Relaxed structures: P21/c ZnAs2(100) on F-43m GaAs(100)

1 cell of ZnAs2(100) on 4 of GaAs(100), with [010] along [01-1]; the film is strained by +4.4% and +0.1% in the plane and −1.9% along its normal. The learned potential PET-MAD placed the film on the substrate, for up to three pairs of terminations. DFT then relaxed up to 6 Å on each side of the interface, with the rest of the substrate held and the rest of the film rigid, and the same atoms of each slab alone.

The interface (80 As, 32 Ga and 24 Zn atoms), relaxed in r2SCAN+rVV10:
136
Lattice="0 7.9899 0 -7.9899 0 0 0 0 60.48" pbc="T T F"
Ga 0.001 -0.001 6.615
Ga -3.994 3.994 6.615
As -3.998 1.708 6.71
As -0.006 2.286 6.71
As -0.003 5.703 6.71
As -4.001 6.281 6.71
Ga -5.996 1.995 8.217
Ga -2.002 1.996 8.216
Ga -5.997 5.991 8.216
Ga -2.001 5.99 8.217
As -5.991 3.991 9.664
As -2 3.992 9.665
As -5.995 7.987 9.665
As -1.996 7.986 9.664
Ga -3.995 0 11.072
Ga 0 0 11.072
Ga -3.995 3.995 11.072
Ga 0 3.995 11.072
As -3.995 1.998 12.485
As 0 1.998 12.485
As -3.995 5.992 12.485
As 0 5.992 12.485
Ga -5.992 1.998 13.897
Ga -1.998 1.998 13.897
Ga -5.992 5.992 13.897
Ga -1.998 5.992 13.897
As -5.992 0 15.31
As -1.998 0 15.31
As -5.992 3.995 15.31
As -1.998 3.995 15.31
Ga -3.995 0 16.722
Ga 0 0 16.722
Ga -3.995 3.995 16.722
Ga 0 3.995 16.722
As -3.995 1.998 18.135
As 0 1.998 18.135
As -3.995 5.992 18.135
As 0 5.992 18.135
Ga -5.992 1.998 19.547
Ga -1.998 1.998 19.547
Ga -5.992 5.992 19.547
Ga -1.998 5.992 19.547
As -5.992 0 20.959
As -1.998 0 20.959
As -5.992 3.995 20.959
As -1.998 3.995 20.959
Ga 0 3.992 22.343
Ga -3.995 3.995 22.392
Ga -3.995 7.978 22.381
Ga 0 7.984 22.389
As -3.995 1.982 23.789
As -0.002 2.026 23.768
As -3.998 5.994 23.832
As 0 5.953 23.773
Ga -6.008 2.093 25.196
Ga -1.985 2.092 25.2
Ga -6.027 5.896 25.24
Ga -1.966 5.893 25.233
As -6.266 0.015 26.583
As -1.723 0.005 26.575
As -5.704 3.955 26.782
As -2.289 3.96 26.785
Ga -3.993 0.148 27.19
Ga -0.001 4.181 27.348
Zn -7.989 0.206 28.527
As -7.967 5.832 29.23
As -3.965 0.948 29.427
Zn -3.949 6.368 29.499
As -1.757 1.216 30.436
As -6.147 1.187 30.488
As -5.955 5.39 30.527
As -1.955 5.418 30.583
Zn -1.944 3.247 31.863
Zn -5.957 3.262 31.86
As -5.981 7.295 32.064
As -1.908 7.373 32.064
As -7.943 3.297 33.208
As -3.95 3.337 33.189
Zn -3.945 7.328 33.389
Zn -7.939 7.31 33.456
As -3.935 1.452 34.739
As -7.928 5.189 34.739
As -7.946 1.427 34.778
As -3.948 5.214 34.777
As -5.932 1.965 36.078
Zn -1.953 2.152 36.093
Zn -5.945 4.489 36.092
As -1.935 4.676 36.077
Zn -5.936 0.494 38.049
Zn -1.939 6.147 38.047
As -1.957 0.68 38.063
As -5.95 5.961 38.061
As -7.933 1.22 39.363
As -3.953 1.195 39.402
As -7.946 5.447 39.402
As -3.936 5.422 39.361
Zn -7.937 3.315 40.727
Zn -3.942 3.328 40.727
As -3.942 7.28 40.941
As -7.936 7.351 40.942
As -5.939 3.285 42.066
As -1.944 3.355 42.066
Zn -5.938 7.322 42.281
Zn -1.944 7.309 42.28
As -5.945 1.427 43.646
As -1.935 1.452 43.606
As -5.927 5.189 43.606
As -1.948 5.214 43.644
As -3.931 1.965 44.945
As -7.924 4.676 44.944
Zn -7.942 2.152 44.961
Zn -3.945 4.489 44.959
Zn -3.935 0.494 46.916
As -7.946 0.68 46.93
As -3.949 5.961 46.928
Zn -7.928 6.147 46.915
As -5.933 1.22 48.23
As -1.935 5.422 48.228
As -1.952 1.195 48.269
As -5.945 5.447 48.269
Zn -5.947 3.305 49.546
Zn -1.951 3.337 49.545
As -1.938 7.277 49.822
As -5.932 7.353 49.823
As -3.947 3.277 50.892
As -7.944 3.364 50.895
Zn -7.93 7.303 51.156
Zn -3.934 7.329 51.159
As -7.97 1.429 52.456
As -3.902 1.406 52.507
As -7.896 5.239 52.508
As -3.976 5.211 52.454
Zn -5.942 2.485 53.361
Zn -1.946 4.158 53.362
As -1.924 1.801 53.923
As -5.92 4.84 53.923

The strained slab of P21/c ZnAs2(100) alone (48 As and 24 Zn atoms), relaxed in r2SCAN+rVV10:
72
Lattice="0 7.9899 0 -7.9899 0 0 0 0 38.4" pbc="T T F"
As -3.971 0.796 6.746
As -7.965 5.795 6.747
Zn -7.945 0.177 7.3
Zn -3.951 6.414 7.299
As -5.894 1.172 8.231
As -2.012 1.212 8.173
As -6.006 5.378 8.173
As -1.901 5.417 8.23
Zn -1.956 3.288 9.55
Zn -5.951 3.303 9.55
As -5.942 7.241 9.786
As -1.947 7.338 9.786
As -7.947 3.258 10.892
As -3.952 3.33 10.891
Zn -7.937 7.3 11.134
Zn -3.942 7.278 11.133
As -3.941 1.425 12.434
As -7.933 5.162 12.434
As -7.951 1.401 12.473
As -3.954 5.187 12.472
As -5.937 1.938 13.773
Zn -1.958 2.126 13.789
Zn -5.951 4.462 13.787
As -1.94 4.649 13.772
Zn -5.941 0.468 15.744
Zn -1.944 6.12 15.743
As -1.962 0.653 15.758
As -5.955 5.934 15.757
As -7.939 1.193 17.058
As -3.958 1.168 17.097
As -7.951 5.421 17.097
As -3.941 5.395 17.056
Zn -7.942 3.288 18.422
Zn -3.947 3.301 18.422
As -7.941 7.324 18.637
As -3.947 7.253 18.636
As -5.944 3.259 19.761
As -1.949 3.328 19.761
Zn -5.943 7.296 19.976
Zn -1.949 7.282 19.975
As -5.951 1.401 21.341
As -1.94 1.425 21.301
As -5.933 5.162 21.301
As -1.953 5.187 21.339
As -3.937 1.938 22.64
As -7.929 4.649 22.639
Zn -7.947 2.126 22.656
Zn -3.95 4.462 22.654
Zn -3.941 0.468 24.611
As -7.951 0.653 24.625
As -3.955 5.934 24.624
Zn -7.933 6.12 24.61
As -5.938 1.193 25.925
As -1.941 5.395 25.923
As -1.958 1.168 25.965
As -5.95 5.421 25.964
Zn -5.953 3.278 27.241
Zn -1.956 3.31 27.24
As -5.937 7.327 27.518
As -1.943 7.25 27.517
As -7.949 3.337 28.59
As -3.953 3.25 28.587
Zn -7.935 7.276 28.851
Zn -3.94 7.302 28.854
As -3.981 5.185 30.149
As -7.976 1.403 30.151
As -3.908 1.379 30.202
As -7.901 5.212 30.203
Zn -5.947 2.458 31.056
Zn -1.951 4.131 31.057
As -1.929 1.775 31.618
As -5.925 4.814 31.618

The interface (80 As, 32 Ga and 24 Zn atoms), relaxed in r2SCAN+rVV10:
136
Lattice="0 7.9899 0 -7.9899 0 0 0 0 64" pbc="T T F"
As -3.993 1.977 7.567
As -7.988 5.972 7.567
Ga -5.493 1.994 9.352
Ga -2.501 1.994 9.359
Ga -6.496 5.989 9.359
Ga -1.498 5.989 9.352
As -5.992 3.991 10.68
As -1.999 3.994 10.678
As -5.993 7.989 10.678
As -1.997 7.986 10.68
Ga 0 0.022 12.112
Ga -3.995 4.017 12.112
Ga -0.001 3.974 12.111
Ga -3.996 7.969 12.111
As -3.995 1.998 13.526
As 0 1.998 13.526
As -3.995 5.992 13.526
As 0 5.992 13.526
Ga -5.992 1.998 14.939
Ga -1.998 1.998 14.939
Ga -5.992 5.992 14.939
Ga -1.998 5.992 14.939
As -5.992 0 16.351
As -1.998 0 16.351
As -5.992 3.995 16.351
As -1.998 3.995 16.351
Ga -3.995 0 17.764
Ga 0 0 17.764
Ga -3.995 3.995 17.764
Ga 0 3.995 17.764
As -3.995 1.998 19.176
As 0 1.998 19.176
As -3.995 5.992 19.176
As 0 5.992 19.176
Ga -5.992 1.998 20.589
Ga -1.998 1.998 20.589
Ga -5.992 5.992 20.589
Ga -1.998 5.992 20.589
As -5.992 0 22.001
As -1.998 0 22.001
As -5.992 3.995 22.001
As -1.998 3.995 22.001
Ga -3.995 0 23.413
Ga 0 0 23.413
Ga -3.995 3.995 23.413
Ga 0 3.995 23.413
As -7.935 1.985 24.827
As -3.992 2.006 24.826
As -4.058 5.98 24.826
As -0.01 6.001 24.826
Ga -1.964 2.001 26.186
Ga -2.04 5.997 26.184
Ga -5.954 1.955 26.302
Ga -6.04 5.95 26.302
As -2.208 0.005 27.592
As -1.801 4.002 27.59
As -6.06 3.937 27.767
As -5.938 7.932 27.767
Ga -0.121 0.395 28.695
Ga -3.888 4.391 28.696
Ga -4.009 0.185 29.425
Ga -0.004 4.182 29.42
As -0.902 1.956 30.309
As -3.115 5.947 30.317
Zn -4.612 1.42 31.506
Zn -7.406 5.418 31.503
As -7.177 1.56 31.912
As -4.841 5.555 31.91
As -4.069 3.443 32.977
As -7.953 7.438 32.976
As -7.802 3.548 33.204
As -4.22 7.541 33.206
Zn -2.008 3.477 34.398
Zn -2.024 7.472 34.399
As -5.859 3.471 34.656
As -6.165 7.465 34.656
As -2.048 1.48 35.744
As -1.987 5.475 35.744
Zn -6.021 1.473 35.991
Zn -6.005 5.468 35.992
As -3.911 1.482 37.331
As -0.149 1.469 37.293
As -3.886 5.462 37.293
As -0.124 5.48 37.332
Zn -3.185 3.479 38.646
As -0.662 3.466 38.632
As -3.373 7.459 38.631
Zn -0.849 7.477 38.647
Zn -7.181 3.47 40.602
As -4.657 3.484 40.615
As -7.367 7.481 40.617
Zn -4.844 7.463 40.601
As -4.119 1.47 41.915
As -7.906 5.467 41.917
As -7.882 1.487 41.956
As -4.144 5.48 41.956
Zn -2.025 1.476 43.281
Zn -2.012 5.471 43.281
As -5.977 1.476 43.495
As -6.048 5.47 43.496
As -1.982 3.473 44.62
As -2.052 7.468 44.62
Zn -6.019 3.472 44.835
Zn -6.006 7.468 44.834
As -3.886 3.461 46.16
As -0.124 3.479 46.2
As -3.911 7.472 46.198
As -0.149 7.459 46.16
Zn -3.185 1.479 47.513
As -0.662 1.465 47.499
As -3.373 5.458 47.498
Zn -0.849 5.476 47.514
Zn -7.181 1.47 49.47
As -4.657 1.483 49.483
As -7.367 5.48 49.484
Zn -4.844 5.462 49.469
As -7.906 3.467 50.784
As -4.144 3.479 50.823
As -7.882 7.476 50.823
As -4.119 7.459 50.782
Zn -2.002 3.482 52.1
Zn -2.034 7.475 52.099
As -6.05 3.466 52.377
As -5.974 7.462 52.376
As -1.974 1.481 53.446
As -2.06 5.478 53.449
Zn -6.026 1.468 53.713
Zn -6 5.464 53.71
As -3.908 1.51 55.008
As -0.126 5.504 55.01
As -0.103 1.436 55.061
As -3.935 5.43 55.062
Zn -1.182 3.476 55.915
Zn -2.855 7.47 55.916
As -3.537 3.454 56.477
As -0.498 7.448 56.477
